Relaxed structures from a DFT study of Ni on Si's site at the Si core of the basal 30° Shockley partial in SiC (P63mc)

They can include metastable forms and reference structures, such as a clean host or a free molecule. Learned potentials proposed many of the starting structures, and made any amorphous part.

The defect in the dipole's cell (C448NiSi447, charge -2), relaxed in r2SCAN:
896
Lattice="19.1785 -20.1684 -0.681 18.2296 20.1684 0.7312 0 0 12.3107" pbc="T T T"
C 20.708 -0.312 0.023
Si 11.87 0.265 0.049
Si 17.149 0.31 0.039
Si 20.824 -2.2 0.142
C 15.396 -0.33 0.092
C 17.272 -17.956 0.183
Si 20.833 -17.333 0.189
C 20.888 -15.443 0.244
C 20.897 -5.355 0.246
Si 19.109 -4.728 0.233
C 19.052 -2.834 0.165
C 24.429 -2.826 0.2
Si 15.493 -2.219 0.197
Si 26.237 -2.11 0.216
C 15.555 -15.431 0.279
Si 19.112 -14.81 0.254
C 19.142 -12.913 0.287
C 24.502 -12.929 0.312
Si 15.584 -12.288 0.323
Si 20.925 -12.29 0.289
C 15.594 -10.401 0.324
C 20.932 -10.4 0.302
Si 17.369 -9.772 0.302
Si 22.714 -9.763 0.323
C 17.362 -7.878 0.286
C 22.706 -7.865 0.318
Si 15.583 -7.26 0.3
Si 20.92 -7.243 0.285
C 15.562 -5.375 0.274
Si 13.783 -4.756 0.314
Si 24.47 -4.698 0.284
C 13.742 -2.862 0.278
Si 10.25 -2.319 0.338
C 13.808 -12.899 0.364
C 10.258 -10.389 0.429
C 26.288 -10.407 0.383
Si 12.037 -9.776 0.376
Si 28.07 -9.767 0.448
C 12.033 -7.891 0.357
Si 10.253 -7.287 0.418
Si 26.284 -7.209 0.391
C 10.249 -5.413 0.422
C 26.276 -5.31 0.36
C 28.066 -7.861 0.473
Si 8.478 -4.786 0.496
Si 29.881 -4.688 0.535
C 8.486 -2.907 0.535
C 31.666 -5.35 0.589
C 29.924 -2.807 0.594
Si 4.995 -2.222 0.648
Si 8.667 0.247 0.591
C 3.218 -2.845 0.661
Si 31.723 -2.171 0.672
C 5.073 -0.328 0.745
C 31.854 -0.283 0.82
Si 3.323 0.312 0.772
Si 35.413 0.321 0.826
Si 30.061 0.372 0.812
C 3.425 2.202 0.869
Si 7.05 2.787 0.936
C 8.848 2.114 0.989
C 30.23 2.266 1.016
Si 33.735 2.844 0.951
C 7.091 4.683 0.994
Si 5.303 5.337 0.961
Si 7.112 7.86 1.039
Si 28.489 2.956 1.121
Si 10.7 5.297 1.122
Si 32.015 5.375 1.065
C 10.691 7.21 1.123
C 28.501 4.84 1.181
Si 26.719 5.412 1.244
C 26.71 7.3 1.238
Si 12.473 7.854 1.205
Si 28.49 7.899 1.176
C 12.464 9.752 1.214
Si 24.928 10.396 1.23
C 24.928 12.281 1.224
Si 12.467 12.929 1.243
C 24.986 2.253 1.332
C 12.499 4.683 1.26
C 23.18 4.757 1.331
Si 16.081 5.349 1.331
Si 21.409 5.371 1.35
C 16.053 7.246 1.285
C 21.383 7.266 1.314
Si 17.83 7.876 1.306
Si 23.156 7.894 1.288
C 17.818 9.766 1.293
C 23.149 9.777 1.269
Si 14.247 10.392 1.26
Si 19.597 10.399 1.293
C 14.251 12.291 1.278
C 19.602 12.293 1.299
Si 17.825 12.917 1.306
Si 23.158 12.907 1.27
C 17.85 14.806 1.335
C 23.172 14.791 1.299
Si 16.074 15.442 1.331
Si 21.407 15.431 1.334
C 14.342 2.189 1.427
C 19.707 2.215 1.439
Si 12.527 2.786 1.357
Si 17.923 2.836 1.434
Si 23.231 2.863 1.384
C 17.867 4.726 1.364
C 16.128 17.335 1.39
Si 17.914 17.965 1.409
Si 19.812 0.318 1.547
Si 25.062 0.348 1.451
C 18.001 19.86 1.488
C 18.059 -0.322 1.583
C 23.316 -0.3 1.563
Si 14.455 0.298 1.605
C 19.932 -17.959 1.713
Si 18.164 -17.329 1.73
C 16.393 -2.846 1.736
C 21.725 -2.827 1.706
Si 18.153 -2.21 1.692
Si 23.505 -2.182 1.693
C 12.664 -0.352 1.697
C 18.217 -15.438 1.787
Si 16.445 -14.806 1.818
Si 21.792 -14.816 1.793
C 21.819 -12.917 1.826
Si 18.251 -12.29 1.832
Si 23.606 -12.294 1.849
C 18.261 -10.401 1.839
Si 20.039 -9.768 1.838
C 14.695 -7.878 1.848
C 20.031 -7.873 1.826
Si 18.249 -7.252 1.818
C 18.225 -5.365 1.784
C 23.577 -5.345 1.826
Si 16.443 -4.739 1.795
Si 21.784 -4.717 1.78
C 27.191 -2.748 1.832
Si 12.829 -2.235 1.81
C 16.473 -12.911 1.852
Si 12.925 -12.274 1.915
C 12.93 -10.393 1.907
C 23.61 -10.4 1.868
Si 14.703 -9.771 1.866
Si 25.394 -9.76 1.913
C 25.386 -7.854 1.92
Si 12.914 -7.267 1.884
Si 23.597 -7.232 1.864
C 12.894 -5.378 1.869
Si 11.114 -4.759 1.945
Si 27.181 -4.656 1.908
Si 9.365 -9.777 1.976
C 9.362 -7.898 1.963
Si 7.589 -7.278 2.023
Si 28.961 -7.221 2.03
C 7.597 -5.401 2.045
C 28.968 -5.325 2.045
C 11.067 -2.832 1.952
Si 5.837 -4.751 2.104
Si 32.571 -4.712 2.148
Si 7.664 -2.26 2.116
Si 29.015 -2.139 2.106
C 5.875 -2.856 2.161
C 32.623 -2.819 2.21
Si 2.344 -2.209 2.211
C 7.826 -0.368 2.194
Si 27.545 0.558 2.237
Si 34.418 -2.196 2.253
C 2.419 -0.314 2.288
Si 0.663 0.319 2.308
Si 6.024 0.286 2.274
C 29.199 -0.269 2.382
C 34.512 -0.302 2.352
Si 32.737 0.333 2.372
C 6.126 2.174 2.442
Si 4.343 2.819 2.425
C 32.851 2.224 2.488
Si 31.093 2.865 2.547
C 4.395 4.712 2.484
Si 9.782 2.727 2.62
C 9.792 4.644 2.625
C 31.132 4.76 2.614
Si 8.001 5.309 2.558
C 8.008 7.219 2.583
C 27.61 2.359 2.696
Si 29.372 5.42 2.697
C 29.382 7.304 2.711
Si 9.793 7.85 2.651
C 9.787 9.752 2.678
Si 11.568 10.395 2.743
Si 25.851 2.914 2.827
C 25.827 4.795 2.806
Si 13.398 5.329 2.801
C 13.376 7.23 2.76
C 24.043 7.284 2.826
Si 15.155 7.867 2.812
Si 20.496 7.883 2.85
Si 25.821 7.899 2.78
C 15.143 9.759 2.806
C 20.485 9.771 2.832
C 25.815 9.778 2.762
Si 16.925 10.396 2.829
Si 22.263 10.401 2.812
C 11.567 12.299 2.768
C 16.929 12.292 2.84
C 22.266 12.291 2.812
Si 15.148 12.92 2.826
Si 20.494 12.915 2.838
C 11.608 2.135 2.899
C 22.352 2.23 2.946
C 15.192 4.713 2.871
C 20.527 4.737 2.901
Si 18.749 5.36 2.896
Si 24.059 5.394 2.851
C 18.721 7.256 2.853
C 15.173 14.81 2.855
C 20.514 14.802 2.867
Si 18.745 15.437 2.883
C 18.793 17.33 2.938
C 26.03 -0.251 3.02
C 17.039 2.206 2.983
Si 15.243 2.823 2.955
Si 20.581 2.845 2.964
C 15.404 -0.334 3.137
C 20.688 -0.312 3.112
Si 17.153 0.31 3.097
Si 22.44 0.332 3.068
C 19.047 -2.835 3.246
Si 20.816 -2.199 3.222
C 17.272 -17.955 3.259
Si 20.835 -17.333 3.264
C 20.889 -15.443 3.321
Si 19.113 -14.809 3.331
C 15.563 -5.375 3.349
C 20.894 -5.356 3.327
Si 19.106 -4.728 3.312
C 13.743 -2.866 3.335
C 24.439 -2.794 3.273
Si 15.493 -2.223 3.263
Si 26.229 -2.114 3.285
Si 11.794 0.254 3.298
C 15.557 -15.431 3.357
C 13.811 -12.898 3.442
C 19.142 -12.913 3.365
C 24.5 -12.926 3.39
Si 15.586 -12.287 3.399
Si 20.925 -12.29 3.366
C 15.594 -10.401 3.399
C 20.932 -10.4 3.38
Si 17.37 -9.771 3.379
Si 22.714 -9.764 3.402
C 12.033 -7.89 3.435
C 17.363 -7.878 3.362
C 22.704 -7.867 3.398
Si 15.584 -7.261 3.377
Si 20.919 -7.244 3.365
C 26.276 -5.311 3.44
Si 13.784 -4.758 3.386
Si 24.476 -4.691 3.36
C 10.256 -10.386 3.508
C 26.288 -10.407 3.461
Si 12.036 -9.775 3.452
Si 28.07 -9.767 3.526
Si 10.252 -7.288 3.487
Si 26.282 -7.212 3.47
C 10.247 -5.415 3.493
C 28.065 -7.86 3.551
Si 8.476 -4.792 3.585
Si 29.882 -4.686 3.611
C 8.474 -2.917 3.645
Si 10.229 -2.317 3.598
C 31.665 -5.346 3.665
C 3.219 -2.844 3.732
C 29.92 -2.788 3.668
Si 4.997 -2.222 3.717
Si 31.729 -2.179 3.752
C 5.083 -0.327 3.789
Si 3.328 0.311 3.829
Si 8.594 0.262 3.84
C 31.828 -0.286 3.901
Si 35.414 0.323 3.899
C 3.429 2.201 3.943
Si 30.055 0.368 3.952
Si 7.036 2.802 4.021
Si 33.737 2.846 4.026
Si 5.299 5.342 4.04
C 8.813 2.137 4.085
C 30.2 2.251 4.092
C 7.083 4.693 4.073
Si 32.018 5.376 4.142
Si 7.111 7.86 4.117
C 10.219 -0.507 4.16
Si 28.462 2.916 4.217
C 28.485 4.801 4.246
Si 10.701 5.297 4.197
C 10.691 7.21 4.199
C 12.504 4.687 4.331
Si 26.714 5.41 4.323
C 26.711 7.296 4.315
Si 12.474 7.854 4.283
Si 28.489 7.905 4.254
C 12.465 9.752 4.292
C 23.149 9.777 4.346
Si 14.247 10.393 4.338
Si 24.928 10.397 4.307
C 24.928 12.282 4.301
Si 12.467 12.93 4.32
Si 23.158 12.908 4.346
C 24.996 2.262 4.405
Si 12.54 2.796 4.428
C 17.865 4.725 4.443
C 23.183 4.755 4.408
Si 16.079 5.348 4.41
Si 21.409 5.371 4.427
C 16.052 7.245 4.363
C 21.384 7.265 4.391
Si 17.829 7.876 4.385
Si 23.157 7.894 4.366
C 17.817 9.765 4.371
Si 19.597 10.399 4.371
C 14.25 12.293 4.356
C 19.602 12.293 4.377
Si 17.825 12.917 4.384
C 17.85 14.805 4.412
C 23.173 14.792 4.372
Si 16.075 15.442 4.408
Si 21.408 15.431 4.409
Si 25.114 0.367 4.517
C 14.359 2.191 4.5
C 19.703 2.215 4.52
Si 17.92 2.834 4.514
Si 23.229 2.862 4.459
C 16.129 17.335 4.465
Si 17.916 17.965 4.486
C 23.357 -0.289 4.61
Si 19.798 0.319 4.63
C 18.001 19.86 4.565
C 18.039 -0.32 4.667
Si 14.54 0.297 4.668
C 19.936 -17.96 4.79
Si 18.167 -17.329 4.806
C 16.382 -2.842 4.816
C 21.73 -2.821 4.78
Si 18.145 -2.209 4.771
Si 23.507 -2.173 4.772
C 12.848 -0.367 4.754
C 18.219 -15.438 4.864
Si 16.446 -14.804 4.895
Si 21.789 -14.812 4.871
C 16.474 -12.909 4.929
C 21.818 -12.915 4.904
Si 18.252 -12.289 4.909
Si 23.606 -12.294 4.927
C 18.26 -10.401 4.917
C 23.61 -10.4 4.947
Si 14.707 -9.777 4.944
Si 20.039 -9.768 4.916
C 14.706 -7.892 4.926
C 20.029 -7.873 4.905
Si 18.247 -7.252 4.896
Si 23.597 -7.23 4.939
C 12.928 -5.418 4.946
C 18.221 -5.364 4.863
C 23.579 -5.339 4.9
Si 16.438 -4.737 4.874
Si 21.785 -4.715 4.857
C 27.19 -2.734 4.904
Si 12.875 -2.261 4.884
Si 12.924 -12.275 4.99
C 12.929 -10.394 4.984
Si 25.393 -9.76 4.991
C 9.364 -7.889 5.042
C 25.386 -7.853 4.999
Si 12.93 -7.287 4.962
Si 11.154 -4.838 5.019
Si 27.183 -4.654 4.982
C 11.167 -3.008 5.021
Si 9.366 -9.772 5.055
Si 7.587 -7.279 5.102
Si 28.962 -7.22 5.106
C 7.589 -5.405 5.125
C 28.97 -5.32 5.12
Si 5.827 -4.757 5.182
Si 32.575 -4.716 5.225
C 5.842 -2.87 5.241
Si 7.601 -2.252 5.198
Si 29.014 -2.139 5.205
C 32.63 -2.823 5.283
Si 2.351 -2.209 5.288
Si 34.424 -2.198 5.328
C 7.614 -0.358 5.294
C 2.439 -0.313 5.363
C 34.519 -0.303 5.42
Si 0.673 0.318 5.383
Si 5.928 0.302 5.366
Si 32.755 0.334 5.441
C 29.151 -0.254 5.487
C 6.101 2.187 5.522
Si 4.333 2.831 5.505
C 32.847 2.224 5.557
Si 31.09 2.864 5.626
C 4.389 4.719 5.562
Si 8.003 5.31 5.635
Si 9.801 2.74 5.687
C 9.798 4.651 5.702
C 31.13 4.756 5.685
C 8.009 7.22 5.661
Si 9.794 7.849 5.729
C 27.591 2.373 5.783
Si 29.37 5.414 5.763
C 13.375 7.228 5.839
C 29.379 7.297 5.78
C 9.787 9.752 5.755
C 25.816 9.78 5.839
Si 11.569 10.395 5.82
C 11.568 12.3 5.845
C 10.245 -0.516 5.901
Si 25.84 2.923 5.913
C 25.824 4.798 5.886
Si 13.396 5.326 5.882
Si 24.056 5.396 5.931
C 18.722 7.255 5.93
C 24.043 7.285 5.904
Si 15.155 7.866 5.889
Si 20.497 7.882 5.928
Si 25.821 7.9 5.859
C 15.143 9.759 5.883
C 20.486 9.771 5.909
Si 16.925 10.395 5.906
Si 22.264 10.401 5.889
C 16.93 12.291 5.918
C 22.268 12.292 5.889
Si 15.149 12.919 5.904
Si 20.494 12.915 5.916
C 15.175 14.809 5.932
C 20.516 14.803 5.945
C 11.639 2.154 5.958
C 22.363 2.23 6.024
Si 15.239 2.822 6.036
Si 20.586 2.844 6.042
C 15.191 4.712 5.952
C 20.53 4.736 5.979
Si 18.751 5.359 5.973
Si 18.746 15.437 5.96
C 18.797 17.332 6.014
C 25.944 -0.285 6.073
Si 22.466 0.333 6.136
C 17.036 2.206 6.066
C 15.396 -0.33 6.249
C 20.709 -0.311 6.182
Si 11.87 0.265 6.205
Si 17.149 0.311 6.197
Si 27.588 0.554 6.154
C 17.272 -17.955 6.333
Si 20.833 -17.333 6.344
C 19.051 -2.834 6.321
Si 20.821 -2.199 6.299
C 15.556 -15.43 6.431
C 20.888 -15.443 6.399
Si 19.112 -14.809 6.409
C 19.142 -12.913 6.443
Si 20.925 -12.29 6.445
C 17.362 -7.878 6.442
Si 20.919 -7.243 6.442
C 15.562 -5.375 6.43
C 20.895 -5.354 6.403
Si 19.107 -4.728 6.389
Si 24.473 -4.694 6.439
C 13.742 -2.862 6.434
C 24.429 -2.802 6.351
Si 15.493 -2.219 6.354
Si 26.211 -2.136 6.365
C 13.809 -12.899 6.517
C 24.502 -12.929 6.467
Si 15.585 -12.288 6.477
C 15.594 -10.401 6.48
C 20.932 -10.399 6.458
C 26.288 -10.407 6.539
Si 12.036 -9.775 6.532
Si 17.369 -9.771 6.457
Si 22.714 -9.763 6.479
C 12.033 -7.891 6.513
C 22.705 -7.864 6.475
Si 15.583 -7.26 6.456
Si 26.283 -7.21 6.547
C 26.278 -5.303 6.516
Si 13.783 -4.756 6.469
Si 10.25 -2.319 6.493
C 10.257 -10.389 6.583
Si 28.07 -9.767 6.603
C 28.065 -7.859 6.627
Si 10.252 -7.287 6.574
C 10.249 -5.413 6.578
C 31.67 -5.35 6.743
Si 8.478 -4.786 6.651
Si 29.889 -4.693 6.689
C 8.486 -2.906 6.69
C 29.937 -2.8 6.739
Si 8.667 0.247 6.746
C 3.218 -2.845 6.816
Si 4.995 -2.222 6.803
Si 31.748 -2.187 6.829
C 5.073 -0.328 6.901
Si 3.323 0.312 6.927
C 31.885 -0.294 6.966
Si 30.142 0.346 7.038
Si 35.419 0.323 6.973
C 3.426 2.202 7.024
C 8.848 2.114 7.144
Si 7.05 2.787 7.091
Si 33.737 2.847 7.101
C 7.091 4.683 7.149
Si 5.303 5.337 7.117
C 30.208 2.246 7.168
Si 32.017 5.376 7.219
Si 7.112 7.86 7.194
Si 28.482 2.965 7.306
C 28.494 4.827 7.32
Si 10.7 5.297 7.277
C 10.691 7.21 7.278
Si 28.49 7.901 7.33
C 12.499 4.683 7.415
Si 26.714 5.413 7.406
C 16.054 7.245 7.44
C 26.711 7.297 7.392
Si 12.473 7.854 7.361
Si 23.158 7.892 7.446
C 12.465 9.753 7.369
C 17.818 9.765 7.448
C 23.15 9.776 7.424
Si 14.248 10.392 7.415
Si 19.597 10.398 7.449
Si 24.928 10.396 7.386
C 14.252 12.291 7.433
C 24.928 12.28 7.38
Si 12.469 12.928 7.398
Si 23.158 12.907 7.425
C 25.006 2.251 7.491
Si 12.526 2.786 7.512
Si 23.235 2.859 7.545
C 17.868 4.726 7.52
C 23.186 4.752 7.488
Si 16.081 5.349 7.487
Si 21.411 5.369 7.506
C 21.385 7.264 7.469
Si 17.83 7.875 7.462
C 19.602 12.293 7.454
Si 17.825 12.916 7.461
C 17.85 14.805 7.489
C 23.172 14.791 7.455
Si 16.076 15.441 7.486
Si 21.407 15.431 7.489
C 16.13 17.335 7.541
Si 25.09 0.349 7.63
C 14.342 2.19 7.583
C 19.71 2.215 7.597
Si 17.925 2.835 7.591
Si 17.917 17.965 7.562
C 18.005 19.86 7.637
C 18.062 -0.321 7.741
C 23.35 -0.298 7.704
Si 19.817 0.319 7.707
Si 18.154 -2.209 7.849
Si 14.454 0.298 7.761
C 19.932 -17.959 7.867
Si 18.164 -17.33 7.884
C 18.217 -15.439 7.942
Si 21.792 -14.816 7.948
C 18.225 -5.364 7.94
Si 21.785 -4.716 7.936
C 16.394 -2.845 7.892
C 21.731 -2.823 7.86
Si 23.509 -2.181 7.861
C 12.663 -0.352 7.853
Si 16.444 -14.806 7.973
C 16.473 -12.911 8.007
C 21.819 -12.917 7.981
Si 18.251 -12.29 7.987
Si 23.606 -12.294 8.004
C 18.261 -10.401 7.994
C 23.61 -10.4 8.023
Si 14.702 -9.771 8.022
Si 20.039 -9.768 7.994
C 14.695 -7.879 8.003
C 20.03 -7.872 7.982
Si 12.913 -7.267 8.04
Si 18.249 -7.252 7.974
Si 23.598 -7.229 8.018
C 12.894 -5.379 8.024
C 23.58 -5.337 7.979
Si 16.443 -4.738 7.951
C 27.206 -2.723 7.978
Si 12.829 -2.235 7.965
Si 12.924 -12.275 8.068
C 12.929 -10.394 8.061
Si 9.365 -9.778 8.132
Si 25.394 -9.76 8.068
C 9.362 -7.898 8.118
C 25.387 -7.852 8.075
Si 11.114 -4.759 8.1
Si 27.189 -4.651 8.062
C 11.067 -2.832 8.107
Si 7.589 -7.278 8.178
Si 28.963 -7.222 8.184
C 7.597 -5.401 8.2
C 28.973 -5.325 8.196
Si 5.837 -4.751 8.259
Si 32.576 -4.718 8.307
C 5.875 -2.856 8.316
Si 7.664 -2.26 8.272
Si 29.06 -2.159 8.291
C 7.826 -0.368 8.35
C 32.634 -2.825 8.366
Si 2.343 -2.209 8.366
Si 34.427 -2.197 8.408
C 2.418 -0.314 8.443
Si 6.024 0.286 8.43
C 34.537 -0.304 8.498
Si 0.663 0.318 8.462
Si 32.776 0.332 8.529
Si 27.658 0.545 8.534
C 29.301 -0.297 8.576
C 6.125 2.174 8.597
C 32.855 2.225 8.632
Si 4.343 2.819 8.581
C 4.395 4.712 8.639
Si 31.096 2.863 8.713
Si 8.001 5.309 8.713
C 8.009 7.219 8.739
Si 9.782 2.727 8.775
C 9.792 4.644 8.78
C 31.132 4.758 8.761
Si 9.793 7.85 8.807
C 9.787 9.753 8.832
C 27.638 2.367 8.874
Si 29.371 5.417 8.853
C 13.376 7.23 8.916
C 29.381 7.301 8.858
Si 25.822 7.897 8.939
C 25.816 9.777 8.917
Si 11.569 10.394 8.898
C 11.569 12.298 8.923
Si 25.87 2.906 9.007
C 15.193 4.713 9.026
C 25.834 4.788 8.964
Si 13.398 5.329 8.956
Si 24.064 5.389 9.012
C 18.722 7.255 9.008
C 24.045 7.28 8.982
Si 15.156 7.866 8.967
Si 20.497 7.882 9.006
C 15.144 9.758 8.961
C 20.486 9.77 8.987
Si 16.925 10.395 8.984
Si 22.263 10.4 8.967
C 16.931 12.291 8.995
C 22.266 12.291 8.967
Si 15.15 12.918 8.982
Si 20.494 12.914 8.994
C 15.176 14.808 9.01
C 20.514 14.802 9.022
Si 18.745 15.437 9.038
C 11.608 2.135 9.054
C 17.039 2.206 9.139
C 22.366 2.228 9.105
Si 15.243 2.823 9.111
Si 20.59 2.843 9.122
C 20.531 4.735 9.057
Si 18.752 5.359 9.051
C 18.792 17.331 9.093
C 26.074 -0.249 9.18
Si 22.47 0.332 9.232
C 15.405 -0.334 9.292
C 20.709 -0.311 9.265
Si 17.154 0.31 9.253
C 17.273 -17.956 9.413
Si 20.834 -17.334 9.42
C 19.052 -2.833 9.401
C 24.451 -2.79 9.428
Si 15.494 -2.222 9.418
Si 20.824 -2.198 9.381
C 15.556 -15.431 9.51
C 20.888 -15.443 9.477
Si 19.112 -14.81 9.487
C 19.142 -12.914 9.52
C 24.5 -12.926 9.545
Si 20.925 -12.291 9.522
C 20.932 -10.4 9.535
Si 17.369 -9.772 9.534
C 17.363 -7.878 9.517
Si 15.584 -7.261 9.533
Si 20.92 -7.243 9.52
C 15.563 -5.375 9.504
C 20.896 -5.355 9.481
Si 13.784 -4.758 9.542
Si 19.108 -4.727 9.468
Si 24.482 -4.687 9.517
C 13.743 -2.866 9.49
Si 26.249 -2.118 9.463
Si 11.793 0.254 9.453
C 13.809 -12.899 9.595
Si 15.584 -12.288 9.554
C 15.594 -10.401 9.554
C 26.288 -10.407 9.616
Si 12.036 -9.776 9.608
Si 22.714 -9.764 9.556
C 12.033 -7.891 9.59
C 22.704 -7.867 9.551
Si 10.252 -7.289 9.642
Si 26.285 -7.209 9.624
C 10.247 -5.416 9.648
C 26.281 -5.307 9.59
C 10.257 -10.389 9.662
Si 28.071 -9.767 9.681
C 28.066 -7.86 9.705
Si 8.476 -4.792 9.74
C 31.672 -5.355 9.822
Si 29.89 -4.698 9.77
C 8.474 -2.917 9.801
C 29.94 -2.824 9.823
Si 10.229 -2.317 9.754
C 3.218 -2.844 9.888
Si 4.997 -2.222 9.872
Si 31.74 -2.178 9.912
C 5.082 -0.327 9.944
C 31.904 -0.291 10.041
Si 3.326 0.311 9.985
Si 8.594 0.262 9.996
Si 30.137 0.344 10.137
Si 35.418 0.321 10.059
C 3.428 2.201 10.099
C 8.812 2.137 10.24
C 30.232 2.248 10.246
Si 7.036 2.802 10.176
Si 33.738 2.844 10.182
C 7.083 4.693 10.228
Si 5.299 5.342 10.195
C 10.218 -0.507 10.316
Si 32.016 5.375 10.297
Si 7.111 7.86 10.272
Si 28.488 2.908 10.424
C 28.496 4.811 10.394
Si 10.701 5.297 10.352
C 10.691 7.21 10.354
Si 12.474 7.853 10.438
Si 28.489 7.901 10.409
C 12.465 9.752 10.447
C 12.504 4.687 10.486
Si 26.721 5.403 10.489
C 16.053 7.245 10.518
C 21.385 7.264 10.547
C 26.711 7.294 10.47
Si 17.83 7.875 10.54
Si 23.158 7.893 10.523
C 17.818 9.765 10.526
C 23.15 9.777 10.5
Si 14.248 10.391 10.493
Si 19.597 10.398 10.527
Si 24.928 10.397 10.463
C 14.253 12.289 10.511
C 19.602 12.293 10.532
C 24.928 12.282 10.456
Si 12.47 12.926 10.477
Si 17.825 12.916 10.539
Si 23.158 12.907 10.501
C 23.173 14.792 10.528
C 25.019 2.257 10.571
Si 12.54 2.796 10.583
Si 23.25 2.856 10.624
C 17.866 4.724 10.597
C 23.187 4.751 10.565
Si 16.08 5.348 10.565
Si 21.414 5.368 10.583
C 17.85 14.806 10.568
Si 16.075 15.442 10.565
Si 21.407 15.431 10.565
C 16.129 17.335 10.623
Si 17.916 17.965 10.643
Si 25.177 0.366 10.736
C 14.358 2.191 10.655
C 19.706 2.214 10.673
Si 17.922 2.834 10.668
C 18.003 19.859 10.721
C 18.043 -0.32 10.819
C 23.387 -0.289 10.771
Si 14.539 0.297 10.823
Si 19.806 0.318 10.783
C 19.934 -17.96 10.946
C 21.738 -2.82 10.934
Si 18.147 -2.209 10.926
Si 23.526 -2.173 10.942
C 12.848 -0.367 10.909
Si 18.164 -17.331 10.963
C 18.217 -15.439 11.02
Si 21.788 -14.812 11.027
C 18.222 -5.364 11.017
Si 16.438 -4.737 11.029
Si 21.79 -4.714 11.012
C 16.383 -2.842 10.97
Si 12.875 -2.261 11.039
Si 16.444 -14.806 11.051
C 16.472 -12.91 11.085
C 21.818 -12.915 11.059
Si 12.923 -12.276 11.146
Si 18.251 -12.29 11.065
Si 23.606 -12.294 11.082
C 12.93 -10.394 11.139
C 18.26 -10.401 11.072
C 23.61 -10.4 11.102
Si 14.707 -9.777 11.1
Si 20.039 -9.768 11.071
Si 25.394 -9.76 11.145
C 14.706 -7.892 11.081
C 20.029 -7.873 11.059
Si 12.93 -7.287 11.117
Si 18.248 -7.252 11.051
Si 23.599 -7.231 11.093
C 12.928 -5.418 11.101
C 23.581 -5.344 11.05
Si 27.185 -4.646 11.14
C 27.2 -2.743 11.055
Si 9.366 -9.774 11.21
C 9.364 -7.89 11.197
C 25.388 -7.853 11.152
Si 11.154 -4.838 11.174
C 11.167 -3.008 11.176
Si 7.588 -7.28 11.257
Si 28.962 -7.22 11.263
C 7.589 -5.405 11.281
C 28.97 -5.328 11.277
Si 5.827 -4.757 11.338
Si 32.573 -4.715 11.384
C 5.842 -2.87 11.396
C 32.628 -2.824 11.447
Si 7.601 -2.252 11.353
Si 2.35 -2.209 11.444
Si 29.031 -2.103 11.354
C 7.614 -0.358 11.45
Si 34.42 -2.196 11.488
C 2.437 -0.314 11.52
Si 0.671 0.317 11.541
Si 5.928 0.302 11.521
C 29.284 -0.308 11.568
C 34.527 -0.304 11.585
Si 32.76 0.329 11.61
C 6.101 2.187 11.677
C 32.857 2.224 11.715
Si 4.332 2.831 11.661
C 4.388 4.719 11.717
Si 9.801 2.74 11.843
Si 31.099 2.866 11.786
C 31.133 4.761 11.841
Si 8.003 5.31 11.79
C 8.009 7.22 11.816
C 9.798 4.651 11.857
Si 29.368 5.413 11.924
C 29.38 7.3 11.936
Si 9.793 7.849 11.884
C 9.787 9.752 11.91
C 27.637 2.424 11.959
C 25.821 4.798 12.044
Si 13.396 5.326 12.037
C 13.375 7.228 11.995
Si 15.155 7.866 12.045
Si 25.821 7.898 12.014
C 15.143 9.758 12.039
C 25.816 9.78 11.994
Si 11.569 10.394 11.976
Si 22.264 10.401 12.044
C 11.568 12.297 12.001
C 22.267 12.292 12.044
C 10.245 -0.516 12.056
C 11.639 2.154 12.113
Si 25.898 2.895 12.084
C 15.191 4.712 12.107
C 20.53 4.735 12.133
Si 18.751 5.359 12.128
Si 24.063 5.394 12.087
C 18.722 7.255 12.086
C 24.041 7.286 12.06
Si 20.497 7.882 12.082
C 20.486 9.771 12.064
Si 16.925 10.395 12.062
C 16.93 12.291 12.073
Si 15.149 12.919 12.06
Si 20.494 12.915 12.071
C 15.175 14.809 12.088
C 20.516 14.803 12.1
Si 18.746 15.438 12.116
C 17.036 2.206 12.22
C 22.361 2.228 12.177
Si 15.239 2.822 12.191
Si 20.588 2.843 12.195
C 18.796 17.332 12.172
C 25.895 -0.336 12.305
Si 22.472 0.33 12.293
Ni 27.616 0.48 12.339
